Relaxed crystal structures

Mn3Ga2Al2 (P4/mmm), relaxed in r2SCAN:
{"group": "P4/mmm", "cell": {"a": 2.781, "c": 13.197}, "sites": [["Mn", "1a", 0, 0, 0], ["Mn", "2g", 0, 0, 0.2704], ["Al", "2h", 0.5, 0.5, 0.1346], ["Ga", "2h", 0.5, 0.5, 0.4053]]}
